Relaxed point defects in CdSb2O6 (P2)

Each is one defect in a periodic cell, named by the atoms that it adds and removes. Nearby atoms may have rearranged, and its site needn't be the most stable one. Unless it was free, the lattice is the bulk crystal's, which may come from another functional.

O in place of one Cd atom (Cd7O49Sb16, charge -1, atomic moments summing to 0.9 μB), loosely relaxed in r2SCAN+rVV10:
72
Lattice="10.3092 0 -0.0137 5.1546 8.963 -0.0069 5.0569 0 9.4617" pbc="T T T"
Cd 10.308 0.161 -0.011
Sb 5.045 5.945 0.007
Sb 10.356 6.112 0.107
O 4.366 4.51 1.134
O 9.641 4.547 1.083
O 14.484 7.328 1.124
O 9.334 1.736 1.225
O 6.75 5.952 1.207
O 9.329 7.379 1.168
O 4.239 1.662 1.339
O 6.759 2.831 1.294
O 11.942 2.798 1.253
O 11.918 6.016 1.26
O 6.948 8.837 1.337
O 12.114 8.865 1.348
Sb 2.561 1.413 2.326
Sb 7.723 1.431 2.333
Sb 5.116 3.192 2.322
Sb 10.352 3.157 2.299
Sb 7.662 7.262 2.369
Sb 12.867 7.273 2.369
O 11.264 1.744 3.433
O 3.539 2.785 3.415
O 8.725 2.818 3.354
O 8.407 8.846 3.383
O 13.603 8.867 3.366
O 6.136 1.797 3.455
O 8.613 5.967 3.532
O 5.795 4.553 3.605
O 10.96 4.556 3.57
O 13.771 5.983 3.564
O 11.221 7.344 3.628
O 16.342 7.347 3.601
Cd 5.15 0.212 4.653
Cd 10.253 0.238 4.706
Cd 7.687 4.163 4.684
Cd 12.82 4.163 4.696
Sb 10.251 6.021 4.733
Sb 15.404 6.033 4.736
O 9.303 7.348 5.834
O 14.385 1.677 5.918
O 9.533 4.53 5.872
O 14.693 4.521 5.882
O 6.732 5.948 5.924
O 11.895 5.935 5.926
O 14.452 7.323 5.881
O 9.255 1.72 5.99
O 11.813 2.777 6.037
O 6.729 2.783 6.055
O 12.075 8.828 6.114
O 17.194 8.81 6.07
Sb 15.364 3.04 6.968
Sb 12.788 1.375 7.063
Sb 10.199 3.139 7.122
Sb 12.796 7.223 7.128
Sb 17.984 7.242 7.076
Sb 7.686 1.38 7.158
O 5.973 1.674 8.122
O 13.785 2.8 8.071
O 13.541 8.79 8.147
O 18.72 8.846 8.069
O 11.237 1.723 8.189
O 8.704 2.653 8.245
O 16.051 4.567 8.237
O 8.579 5.975 8.218
O 10.922 4.522 8.307
O 13.809 5.957 8.294
O 16.334 7.333 8.338
O 11.153 7.265 8.352
O 17.237 4.145 8.763
Cd 10.215 0.246 9.432
Cd 12.807 4.225 9.422

O in place of one Sb atom (Cd8O49Sb15, charge +1, atomic moments summing to 1.7 μB), loosely relaxed in r2SCAN+rVV10:
72
Lattice="10.3092 0 -0.0137 5.1546 8.963 -0.0069 5.0569 0 9.4617" pbc="T T T"
Cd 5.085 0.328 0.09
O 4.471 4.582 1.148
O 9.521 4.665 1.13
O 9.29 7.413 1.13
O 14.491 7.35 1.092
O 9.336 1.798 1.151
O 6.805 2.766 1.21
O 6.788 5.989 1.172
O 11.914 5.975 1.165
O 12.094 8.849 1.345
O 11.948 2.987 1.393
O 6.708 8.874 1.624
O 4.028 1.938 1.65
Sb 10.29 3.253 2.235
Sb 7.801 1.381 2.303
Sb 5.322 3.271 2.335
Sb 12.863 7.233 2.345
O 12.172 1.045 2.396
Sb 7.712 7.153 2.438
O 3.757 2.365 3.144
O 11.11 1.471 3.211
O 13.651 8.812 3.322
O 8.792 2.767 3.37
O 6.282 1.839 3.451
O 13.775 5.903 3.515
O 10.995 4.493 3.614
O 5.885 4.584 3.614
O 8.67 5.868 3.552
O 11.242 7.33 3.592
O 16.357 7.29 3.619
O 8.488 8.584 3.593
Cd 12.93 3.903 4.421
Cd 5.216 0.304 4.641
Cd 7.744 4.116 4.733
Sb 15.38 6.02 4.749
Cd 10.202 0.183 4.801
Sb 10.321 6.015 4.751
O 14.628 4.487 5.778
O 9.288 7.348 5.8
O 14.434 1.755 5.921
O 11.832 2.755 5.947
O 9.553 4.562 5.908
O 6.705 5.918 5.947
O 11.932 5.939 5.918
O 14.437 7.336 5.863
O 9.236 1.767 5.997
O 17.205 8.813 6.025
O 6.71 2.826 6.095
O 12.076 8.865 6.091
Sb 12.815 1.372 7.012
Sb 7.657 1.411 7.144
Sb 10.255 3.156 7.076
Sb 15.376 3.179 7.069
Sb 17.947 7.242 7.054
Sb 12.795 7.262 7.081
O 18.71 8.831 8.033
O 11.203 1.714 8.131
O 13.758 2.771 8.074
O 13.541 8.848 8.141
O 6.033 1.77 8.206
O 8.7 2.727 8.231
O 10.913 4.555 8.303
O 16.022 4.569 8.306
O 8.564 5.959 8.252
O 13.725 5.997 8.251
O 11.159 7.369 8.342
O 16.307 7.401 8.316
Cd 15.318 0.235 9.381
Cd 7.63 4.193 9.421
Cd 12.806 4.209 9.355
Sb 10.194 6.049 9.437
Sb 15.348 6.109 9.433

O in place of one Sb atom (Cd8O49Sb15, charge +3, atomic moments summing to 1.7 μB), loosely relaxed in r2SCAN+rVV10:
72
Lattice="10.3092 0 -0.0137 5.1546 8.963 -0.0069 5.0569 0 9.4617" pbc="T T T"
Cd 2.501 4.05 0.114
O 4.421 4.572 1.139
O 9.429 4.684 1.084
O 9.282 7.386 1.126
O 14.467 7.367 1.102
O 11.884 5.906 1.184
O 6.741 5.992 1.159
O 9.306 1.816 1.264
O 6.904 2.9 1.332
O 1.631 0.237 1.417
O 4.247 1.859 1.361
O 12.077 8.828 1.365
O 11.784 2.595 1.768
O 11.622 1.123 2.306
Sb 10.057 3.396 2.302
Sb 7.731 1.355 2.363
Sb 5.347 3.363 2.35
Sb 7.737 7.057 2.435
Sb 12.843 7.212 2.358
O 3.542 1.554 2.532
O 3.681 2.732 3.324
O 13.64 8.806 3.349
O 6.155 1.828 3.436
O 8.806 2.644 3.548
O 8.667 5.758 3.537
O 13.792 5.903 3.516
O 8.419 8.56 3.51
O 10.99 4.507 3.588
O 5.929 4.66 3.613
O 11.215 7.313 3.6
O 16.37 7.369 3.581
Cd 5.16 0.25 4.696
Cd 12.855 4.138 4.717
Cd 10.195 0.233 4.774
Cd 7.69 4.096 4.833
Sb 10.275 6.023 4.769
Sb 15.394 6.076 4.75
O 14.71 4.515 5.819
O 9.267 7.337 5.823
O 11.751 2.701 5.904
O 9.547 4.539 5.887
O 6.705 5.941 5.928
O 11.901 5.933 5.931
O 14.42 7.365 5.85
O 14.422 1.731 5.951
O 17.18 8.816 6.004
O 9.222 1.717 6.059
O 6.668 2.741 6.097
O 12.04 8.849 6.112
Sb 12.781 1.379 6.991
Sb 10.205 3.145 7.092
Sb 15.37 3.155 7.093
Sb 17.936 7.236 7.051
Sb 12.777 7.272 7.089
Sb 7.625 1.375 7.182
O 18.63 8.833 8.04
O 13.746 2.751 8.085
O 11.217 1.778 8.168
O 8.631 2.757 8.223
O 13.731 5.979 8.217
O 13.517 8.82 8.172
O 6.031 1.789 8.286
O 10.844 4.574 8.285
O 8.486 5.943 8.278
O 11.124 7.374 8.34
O 16.292 7.385 8.292
O 16.039 4.515 8.384
Cd 12.732 4.221 9.246
Cd 15.191 0.251 9.334
Cd 10.224 0.244 9.416
Sb 10.126 6.064 9.409
Sb 15.345 6.102 9.4

O in place of one Sb atom (Cd8O49Sb15, charge -1, atomic moments summing to 1.7 μB), loosely relaxed in r2SCAN+rVV10:
72
Lattice="10.3092 0 -0.0137 5.1546 8.963 -0.0069 5.0569 0 9.4617" pbc="T T T"
Cd 10.349 0.293 0.011
Cd 5.088 0.235 0.078
Cd 2.585 4.018 0.161
O 4.2 1.936 1.105
O 9.551 4.593 1.135
O 6.772 5.941 1.127
O 9.335 7.302 1.127
O 14.524 7.39 1.102
O 4.434 4.631 1.177
O 11.966 5.978 1.163
O 9.29 1.716 1.265
O 11.76 2.678 1.256
O 6.74 2.837 1.337
O 12.101 8.843 1.343
O 7.036 8.801 1.456
Sb 10.318 3.175 2.324
Sb 12.861 7.27 2.348
O 2.562 0.745 2.358
Sb 7.714 1.414 2.351
Sb 5.099 3.163 2.384
Sb 7.705 7.086 2.356
O 8.368 8.798 3.265
O 13.631 8.842 3.35
O 6.147 1.718 3.445
O 8.681 2.842 3.367
O 3.691 2.647 3.491
O 10.981 4.641 3.533
O 13.753 5.971 3.529
O 11.215 1.95 3.611
O 5.861 4.589 3.574
O 8.642 5.943 3.583
O 16.384 7.297 3.571
O 11.199 7.396 3.595
Cd 12.829 4.005 4.522
Cd 10.334 0.232 4.627
Cd 5.062 0.303 4.682
Cd 7.697 4.174 4.744
Sb 15.386 6.007 4.717
Sb 10.314 6.054 4.744
O 9.293 7.371 5.817
O 14.476 7.354 5.834
O 14.655 4.525 5.853
O 9.576 4.557 5.857
O 6.721 5.963 5.926
O 11.932 5.952 5.915
O 9.3 1.721 5.98
O 14.423 1.709 6.042
O 6.667 2.772 6.005
O 11.895 2.85 6.11
O 12.067 8.828 6.052
O 17.224 8.848 6.064
Sb 7.665 1.391 7.054
Sb 12.81 1.39 7.119
Sb 10.239 3.168 7.082
Sb 15.391 3.166 7.079
Sb 12.832 7.258 7.073
Sb 17.946 7.255 7.083
O 6.06 1.725 8.145
O 8.59 2.846 8.061
O 13.557 8.848 8.093
O 18.706 8.824 8.109
O 11.175 1.723 8.186
O 13.808 2.768 8.171
O 13.745 5.967 8.246
O 16.119 4.531 8.305
O 10.895 4.558 8.312
O 8.538 5.949 8.256
O 16.3 7.357 8.32
O 11.173 7.368 8.353
Cd 12.775 4.175 9.422
Sb 10.157 6.049 9.43
Sb 15.388 6.014 9.441

O in place of one Sb atom (Cd8O49Sb15, charge -3), loosely relaxed in r2SCAN+rVV10:
72
Lattice="10.3092 0 -0.0137 5.1546 8.963 -0.0069 5.0569 0 9.4617" pbc="T T T"
Sb 5.139 6.035 0.019
Sb 10.29 6.024 0.017
Cd 10.369 0.326 0.095
Cd 7.863 4.14 0.069
Cd 12.74 4.099 0.182
O 8.838 1.635 0.708
O 11.887 2.395 1.05
O 9.642 4.642 1.084
O 14.491 7.337 1.119
O 9.342 7.413 1.132
O 4.407 4.532 1.161
O 6.762 5.941 1.209
O 11.988 6 1.155
O 4.299 1.666 1.359
O 6.735 2.904 1.376
O 6.951 8.742 1.37
O 11.961 8.759 1.408
Sb 7.741 1.348 2.179
Sb 2.548 1.385 2.28
Sb 5.143 3.171 2.398
Sb 7.723 7.232 2.358
Sb 12.839 7.233 2.379
O 10.259 2.488 2.716
O 13.666 8.817 3.259
O 8.987 2.454 3.402
O 3.502 2.797 3.389
O 8.405 8.88 3.394
O 11.245 1.689 3.545
O 6.259 1.797 3.478
O 13.819 5.964 3.535
O 5.874 4.54 3.615
O 8.596 6.014 3.586
O 16.369 7.347 3.589
O 10.99 4.728 3.662
O 11.252 7.444 3.666
Cd 7.872 4.064 4.493
Cd 5.133 0.274 4.66
Cd 12.751 4.177 4.673
Sb 15.445 6.041 4.72
Cd 10.181 0.195 4.767
Sb 10.297 6.059 4.755
O 14.666 4.562 5.785
O 14.438 1.74 5.935
O 9.494 4.561 5.949
O 6.774 5.954 5.893
O 9.318 7.364 5.866
O 14.469 7.351 5.853
O 11.801 2.761 6.029
O 6.755 2.885 6
O 11.898 6.015 6.002
O 9.282 1.751 6.056
O 17.197 8.842 6.082
O 12.113 8.887 6.056
Sb 15.409 3.225 7.008
Sb 12.837 1.404 7.079
Sb 7.646 1.462 7.097
Sb 10.241 3.2 7.138
Sb 17.974 7.235 7.085
Sb 12.793 7.304 7.125
O 13.724 2.96 7.923
O 5.959 1.724 8.041
O 18.742 8.826 8.05
O 13.518 8.906 8.13
O 11.229 1.757 8.204
O 8.618 2.823 8.193
O 16.134 4.586 8.201
O 13.729 6.039 8.245
O 8.568 5.942 8.288
O 16.313 7.33 8.313
O 10.971 4.55 8.37
O 11.143 7.384 8.369
Cd 10.217 0.213 9.41

O in place of one Sb atom (Cd8O49Sb15, charge -5), loosely relaxed in r2SCAN+rVV10:
72
Lattice="10.3092 0 -0.0137 5.1546 8.963 -0.0069 5.0569 0 9.4617" pbc="T T T"
Cd 10.29 0.249 -0.002
Cd 2.637 4.226 0.022
Sb 5.201 6.111 0.024
Sb 10.323 5.959 0.119
O 14.786 7.468 1.045
O 7.015 0.21 1.092
O 4.539 4.516 1.107
O 9.319 7.34 1.143
O 11.938 2.685 1.196
O 9.315 4.544 1.154
O 6.859 5.935 1.168
O 4.225 1.713 1.289
O 9.427 1.797 1.293
O 11.652 5.342 1.338
O 7.035 8.847 1.329
O 6.825 2.805 1.352
O 12.129 7.789 1.42
Sb 10.373 3.327 2.262
Sb 2.586 1.399 2.363
Sb 5.204 3.169 2.36
Sb 7.705 7.241 2.376
Sb 7.847 1.4 2.455
O 11.316 1.848 3.431
O 3.565 2.801 3.391
O 8.773 2.911 3.365
O 8.41 8.864 3.423
O 6.137 1.785 3.461
O 8.392 0.064 3.622
O 5.914 4.528 3.574
O 13.875 5.881 3.602
O 8.55 5.957 3.592
O 16.43 7.346 3.617
O 10.858 4.502 3.748
O 10.964 7.421 3.696
Cd 10.273 0.23 4.579
Cd 12.841 4.28 4.616
Cd 5.179 0.242 4.693
Cd 7.705 4.149 4.732
Sb 15.382 6.011 4.682
Sb 10.206 6.105 4.775
O 14.714 4.457 5.875
O 6.686 5.918 5.928
O 14.524 7.335 5.932
O 14.425 1.667 5.984
O 9.311 1.752 5.994
O 6.705 2.741 6.034
O 9.479 4.608 5.958
O 11.875 5.934 5.958
O 9.184 7.343 5.955
O 11.894 2.857 6.051
O 12.102 8.813 6.089
O 17.107 8.839 6.084
Sb 7.692 1.359 7.07
Sb 12.781 1.367 7.054
Sb 15.391 3.111 7.078
Sb 10.235 3.187 7.07
Sb 12.874 7.209 7.071
Sb 17.894 7.217 7.121
O 6.045 1.653 8.13
O 13.793 2.688 8.143
O 8.613 2.783 8.129
O 13.604 8.841 8.097
O 18.639 8.837 8.087
O 11.177 1.764 8.163
O 16.038 4.427 8.337
O 10.889 4.581 8.282
O 13.777 5.936 8.294
O 8.559 5.977 8.328
O 16.276 7.247 8.332
O 11.271 7.324 8.27
Cd 12.716 4.121 9.333
Cd 10.175 0.161 9.448

O in place of one Sb atom (Cd8O49Sb15, charge +2, atomic moments summing to 0.9 μB), loosely relaxed in r2SCAN+rVV10:
72
Lattice="10.3092 0 -0.0137 5.1546 8.963 -0.0069 5.0569 0 9.4617" pbc="T T T"
Cd 2.499 4.02 0.141
O 9.424 4.713 1.119
O 9.307 7.42 1.097
O 14.446 7.352 1.107
O 9.256 1.855 1.167
O 4.427 4.549 1.15
O 11.885 5.901 1.192
O 6.745 6.056 1.188
O 4.315 1.832 1.319
O 6.88 2.895 1.33
O 12.078 8.827 1.361
O 1.417 0.043 1.588
O 11.822 2.619 1.775
Sb 10.107 3.356 2.247
Sb 7.748 1.359 2.335
O 11.451 1.028 2.442
O 3.461 1.515 2.412
Sb 5.328 3.319 2.369
Sb 7.732 7.22 2.436
Sb 12.846 7.213 2.355
O 3.677 2.62 3.319
O 13.654 8.811 3.33
O 6.198 1.823 3.452
O 8.849 2.627 3.507
O 8.638 5.86 3.546
O 13.795 5.902 3.519
O 8.507 8.643 3.511
O 10.948 4.508 3.589
O 5.902 4.635 3.622
O 11.235 7.313 3.602
O 16.351 7.376 3.637
Cd 12.844 4.12 4.647
Cd 5.162 0.252 4.683
Cd 10.224 0.238 4.752
Cd 7.715 4.098 4.757
Sb 10.26 6.029 4.754
Sb 15.398 6.067 4.766
O 14.684 4.507 5.808
O 11.766 2.707 5.9
O 9.533 4.545 5.889
O 11.897 5.93 5.914
O 9.297 7.33 5.871
O 14.413 7.366 5.853
O 9.242 1.718 6.043
O 14.448 1.726 5.97
O 6.707 5.921 5.956
O 17.188 8.814 6.026
O 6.687 2.784 6.091
O 12.039 8.86 6.103
Sb 12.797 1.382 6.999
Sb 10.215 3.159 7.084
Sb 15.378 3.171 7.088
Sb 17.957 7.229 7.064
Sb 12.767 7.264 7.083
Sb 7.637 1.394 7.157
O 13.735 2.796 8.059
O 18.644 8.84 8.058
O 11.226 1.785 8.159
O 8.639 2.771 8.206
O 13.735 5.982 8.213
O 13.506 8.831 8.155
O 6.045 1.801 8.269
O 10.861 4.578 8.293
O 8.495 5.935 8.304
O 11.124 7.366 8.33
O 16.305 7.369 8.292
O 16.034 4.504 8.411
Cd 15.231 0.255 9.343
Cd 12.742 4.238 9.291
Cd 10.241 0.234 9.381
Sb 10.141 6.064 9.437
Sb 15.341 6.105 9.415

O in place of one Sb atom (Cd8O49Sb15, charge +4, atomic moments summing to 0.9 μB), loosely relaxed in r2SCAN+rVV10:
72
Lattice="10.3092 0 -0.0137 5.1546 8.963 -0.0069 5.0569 0 9.4617" pbc="T T T"
Cd 2.478 4.09 0.075
O 9.405 4.698 1.096
O 14.474 7.368 1.109
O 4.383 4.56 1.161
O 6.726 5.92 1.175
O 11.872 5.913 1.192
O 9.248 7.39 1.154
O 9.313 1.821 1.272
O 4.349 1.852 1.322
O 6.93 2.899 1.306
O 1.634 0.301 1.378
O 12.072 8.829 1.369
O 11.754 2.579 1.804
O 11.538 1.112 2.26
Sb 5.425 3.437 2.343
Sb 10.027 3.419 2.326
Sb 7.736 1.357 2.359
O 3.557 1.618 2.384
Sb 12.84 7.211 2.365
Sb 7.739 6.976 2.453
O 3.719 2.659 3.271
O 6.14 1.849 3.412
O 13.637 8.806 3.352
O 13.8 5.906 3.526
O 8.386 8.568 3.463
O 8.786 2.644 3.562
O 11.005 4.51 3.594
O 5.964 4.687 3.647
O 8.679 5.71 3.564
O 11.209 7.317 3.609
O 16.397 7.358 3.584
Cd 5.186 0.246 4.716
Cd 12.861 4.143 4.718
Cd 10.175 0.249 4.787
Sb 10.289 6.021 4.79
Sb 15.393 6.088 4.776
Cd 7.705 4.084 4.889
O 14.707 4.513 5.814
O 9.265 7.342 5.814
O 14.418 1.745 5.918
O 11.74 2.704 5.886
O 9.562 4.548 5.909
O 6.704 5.934 5.942
O 11.912 5.936 5.947
O 14.422 7.38 5.867
O 17.183 8.808 5.974
O 9.211 1.727 6.078
O 6.661 2.727 6.113
O 12.047 8.856 6.135
Sb 12.777 1.38 6.955
Sb 17.94 7.233 7.044
Sb 10.203 3.144 7.101
Sb 15.364 3.155 7.093
Sb 12.777 7.274 7.108
Sb 7.627 1.382 7.216
O 18.604 8.837 8.026
O 13.747 2.725 8.073
O 11.232 1.785 8.155
O 13.728 5.989 8.231
O 13.517 8.82 8.196
O 6.022 1.789 8.303
O 8.641 2.75 8.262
O 10.832 4.566 8.308
O 8.487 5.944 8.279
O 16.29 7.361 8.287
O 16.01 4.512 8.393
O 11.127 7.38 8.367
Cd 12.745 4.212 9.206
Cd 10.282 0.21 9.341
Cd 15.153 0.248 9.307
Sb 10.124 6.062 9.413
Sb 15.33 6.102 9.413

O in place of one Sb atom (Cd8O49Sb15, charge -2, atomic moments summing to 0.9 μB), loosely relaxed in r2SCAN+rVV10:
72
Lattice="10.3092 0 -0.0137 5.1546 8.963 -0.0069 5.0569 0 9.4617" pbc="T T T"
Cd 10.35 0.276 0.041
Sb 5.141 6.021 0.005
Sb 10.28 6.022 0.011
Cd 7.853 4.161 0.06
Cd 12.742 4.112 0.166
O 9.06 1.689 0.941
O 11.867 2.453 1.094
O 4.418 4.52 1.144
O 9.636 4.641 1.086
O 11.985 6.014 1.143
O 14.499 7.327 1.111
O 9.34 7.416 1.13
O 6.76 5.943 1.203
O 4.313 1.66 1.335
O 6.758 2.871 1.361
O 6.94 8.751 1.359
O 12.026 8.786 1.368
Sb 2.562 1.39 2.238
Sb 7.752 1.354 2.225
Sb 5.151 3.163 2.378
Sb 7.715 7.238 2.352
Sb 12.856 7.238 2.357
O 10.257 2.659 2.873
O 13.643 8.816 3.301
O 3.503 2.788 3.369
O 8.38 8.898 3.391
O 11.171 1.713 3.518
O 6.258 1.798 3.484
O 8.975 2.503 3.503
O 13.805 5.962 3.53
O 5.853 4.542 3.596
O 11.046 4.755 3.578
O 8.604 6.002 3.573
O 16.363 7.344 3.589
O 11.233 7.419 3.627
Cd 7.793 4.117 4.565
Cd 5.125 0.267 4.664
Cd 12.782 4.169 4.68
Sb 15.432 6.035 4.718
Sb 10.282 6.065 4.742
Cd 10.175 0.176 4.791
O 14.672 4.551 5.796
O 14.432 1.745 5.932
O 9.54 4.531 5.873
O 6.769 5.95 5.889
O 14.46 7.335 5.855
O 9.309 7.362 5.861
O 11.801 2.76 6.008
O 6.736 2.859 6.01
O 11.891 6.004 5.961
O 9.283 1.734 6.066
O 17.2 8.831 6.068
O 12.101 8.877 6.054
Sb 15.401 3.209 7.032
Sb 7.642 1.448 7.103
Sb 12.83 1.398 7.056
Sb 10.239 3.186 7.131
Sb 17.966 7.232 7.088
Sb 12.787 7.292 7.11
O 13.735 2.894 7.982
O 5.967 1.716 8.065
O 18.719 8.835 8.062
O 13.514 8.889 8.126
O 11.23 1.751 8.187
O 8.61 2.835 8.177
O 16.123 4.585 8.203
O 13.716 6.026 8.236
O 10.972 4.544 8.344
O 8.573 5.93 8.268
O 16.305 7.325 8.304
O 11.136 7.363 8.346
Cd 10.23 0.201 9.393

O in place of one Sb atom (Cd8O49Sb15, charge -4, atomic moments summing to 0.9 μB), loosely relaxed in r2SCAN+rVV10:
72
Lattice="10.3092 0 -0.0137 5.1546 8.963 -0.0069 5.0569 0 9.4617" pbc="T T T"
Cd 10.317 0.256 -0.003
Cd 2.638 4.238 0.034
Sb 5.209 6.115 0.009
Sb 10.268 5.916 0.084
O 14.745 7.468 1.005
O 4.562 4.512 1.091
O 9.259 4.531 1.139
O 9.356 7.339 1.129
O 7.011 0.072 1.18
O 11.925 2.671 1.17
O 6.863 5.952 1.162
O 4.226 1.709 1.286
O 9.422 1.791 1.289
O 6.801 2.719 1.315
O 11.58 5.291 1.343
O 7.041 8.833 1.323
O 12.292 7.727 1.567
Sb 10.378 3.36 2.245
Sb 2.58 1.403 2.351
Sb 5.209 3.163 2.359
Sb 7.72 7.245 2.372
Sb 7.865 1.422 2.481
O 11.322 1.876 3.422
O 3.567 2.805 3.377
O 8.779 2.939 3.354
O 8.406 8.867 3.415
O 6.143 1.784 3.468
O 8.431 0.081 3.623
O 5.921 4.531 3.563
O 13.875 5.89 3.605
O 8.56 5.963 3.583
O 16.437 7.344 3.613
O 10.948 7.435 3.718
O 10.851 4.51 3.763
Cd 10.306 0.248 4.583
Cd 12.842 4.28 4.606
Cd 5.157 0.25 4.705
Cd 7.708 4.163 4.728
Sb 15.384 6.021 4.679
Sb 10.206 6.109 4.781
O 14.721 4.457 5.864
O 14.532 7.334 5.947
O 14.406 1.673 5.976
O 9.313 1.767 5.986
O 6.705 2.748 6.023
O 9.469 4.626 5.968
O 6.682 5.934 5.951
O 11.873 5.942 5.953
O 9.179 7.348 5.965
O 11.888 2.866 6.058
O 12.109 8.823 6.078
O 17.102 8.831 6.106
Sb 7.693 1.369 7.061
Sb 12.777 1.373 7.058
Sb 15.39 3.107 7.063
Sb 10.225 3.2 7.062
Sb 12.869 7.222 7.055
Sb 17.896 7.222 7.135
O 6.043 1.655 8.114
O 13.798 2.688 8.137
O 8.61 2.796 8.124
O 13.601 8.846 8.086
O 18.617 8.843 8.111
O 11.174 1.778 8.162
O 16.031 4.425 8.329
O 10.887 4.594 8.267
O 13.747 5.928 8.271
O 8.554 5.972 8.32
O 11.27 7.335 8.26
O 16.314 7.246 8.423
Cd 12.676 4.085 9.33
Cd 10.181 0.19 9.423

Cd in place of one O atom (Cd9O47Sb16, charge +2), loosely relaxed in r2SCAN+rVV10:
72
Lattice="10.3092 0 -0.0137 5.1546 8.963 -0.0069 5.0569 0 9.4617" pbc="T T T"
O 4.481 4.516 1.108
O 9.621 4.486 1.088
O 9.441 7.314 1.12
O 6.885 5.933 1.2
O 11.924 5.937 1.169
O 9.403 1.483 1.303
O 4.145 1.688 1.25
O 6.738 2.727 1.252
O 11.908 2.774 1.318
O 12.094 8.732 1.341
O 6.94 8.768 1.333
Cd 15.136 8.049 1.879
Sb 7.687 1.355 2.305
Sb 5.12 3.12 2.319
Sb 10.295 3.126 2.343
Sb 7.853 7.187 2.334
Sb 2.551 1.352 2.356
Sb 12.445 7.183 2.55
O 8.658 2.761 3.32
O 6.092 1.689 3.405
O 11.232 1.667 3.431
O 3.536 2.721 3.417
O 13.762 5.992 3.393
O 8.455 8.793 3.354
O 13.555 8.754 3.364
O 16.358 7.317 3.548
O 5.759 4.523 3.564
O 10.93 4.554 3.589
O 8.611 5.903 3.582
O 10.938 7.375 3.68
Cd 7.652 4.124 4.657
Cd 12.818 4.134 4.655
Sb 15.404 5.995 4.708
Cd 5.036 0.279 4.782
Sb 10.17 5.974 4.847
Cd 10.293 0.242 4.862
O 11.917 5.972 5.809
O 14.45 7.339 5.775
O 9.279 1.804 5.944
O 9.459 4.523 5.931
O 14.638 4.561 5.854
O 6.722 5.962 5.865
O 9.266 7.339 5.918
O 14.422 1.743 6.044
O 6.652 2.78 5.976
O 12.069 8.867 6.026
O 11.859 2.808 6.064
O 17.253 8.851 6.077
Sb 7.687 1.426 7.024
Sb 12.841 7.259 7.022
Sb 12.811 1.409 7.124
Sb 10.25 3.17 7.111
Sb 15.394 3.202 7.059
Sb 17.917 7.234 7.082
O 13.578 8.856 8.023
O 8.649 2.777 8.128
O 18.641 8.824 8.148
O 11.199 1.748 8.191
O 6.153 1.879 8.182
O 13.84 2.761 8.188
O 16.131 4.579 8.242
O 13.73 5.962 8.231
O 11.246 7.329 8.212
O 10.948 4.6 8.263
O 8.514 6 8.318
O 16.28 7.343 8.286
Cd 5.159 0.257 8.983
Cd 10.191 0.215 9.404
Cd 12.779 4.175 9.435
Sb 15.358 5.998 9.383
Sb 10.243 6.06 9.407
Cd 7.656 4.152 9.457

Cd in place of one O atom (Cd9O47Sb16, charge +4), loosely relaxed in r2SCAN+rVV10:
72
Lattice="10.3092 0 -0.0137 5.1546 8.963 -0.0069 5.0569 0 9.4617" pbc="T T T"
Cd 2.585 4.128 0.007
Cd 7.808 4.099 0.033
O 4.503 4.581 1.04
O 9.622 4.53 1.127
O 9.419 7.317 1.102
O 4.121 1.756 1.214
O 6.668 2.726 1.222
O 11.921 5.932 1.188
O 6.77 5.969 1.157
O 9.315 1.523 1.259
O 11.858 2.77 1.32
O 12.104 8.715 1.326
O 6.96 8.767 1.27
Sb 2.558 1.378 2.334
Sb 7.604 1.369 2.306
Sb 5.091 3.159 2.322
Sb 7.851 7.187 2.324
Cd 15.304 8.602 2.254
Sb 10.267 3.143 2.361
Sb 12.437 7.186 2.565
O 8.608 2.777 3.289
O 13.802 6.028 3.35
O 8.458 8.814 3.312
O 11.155 1.546 3.362
O 6.02 1.706 3.396
O 3.473 2.801 3.371
O 13.456 8.781 3.412
O 5.775 4.534 3.545
O 10.924 4.507 3.642
O 8.598 5.892 3.563
O 6.112 7.291 3.552
O 10.914 7.356 3.679
Cd 7.655 4.112 4.69
Cd 12.833 4.165 4.728
Sb 15.433 5.997 4.697
Cd 5.027 0.253 4.789
Sb 10.163 5.956 4.844
Cd 10.338 0.244 5.065
O 11.92 5.984 5.822
O 14.468 7.336 5.761
O 9.18 1.805 5.88
O 11.818 2.678 5.938
O 14.664 4.587 5.859
O 6.752 5.953 5.887
O 14.434 1.758 6.009
O 6.638 2.761 5.979
O 9.45 4.542 5.985
O 9.293 7.3 5.962
O 17.351 8.808 6.039
O 12.028 8.832 6.078
Sb 7.647 1.415 7.048
Sb 10.243 3.074 7.024
Sb 12.868 7.253 7.016
Sb 12.839 1.389 7.088
Sb 15.397 3.207 7.053
Sb 17.957 7.228 7.102
O 13.589 8.844 8.021
O 11.184 1.667 8.108
O 8.659 2.784 8.105
O 13.823 2.766 8.139
O 11.119 4.448 8.131
O 6.13 1.874 8.206
O 13.714 5.96 8.247
O 11.189 7.303 8.243
O 18.657 8.826 8.156
O 16.131 4.574 8.26
O 16.315 7.329 8.276
O 8.604 6.102 8.518
Cd 5.138 0.241 9.008
Sb 10.405 5.828 9.224
Cd 10.192 0.225 9.426
Sb 15.373 6.006 9.385
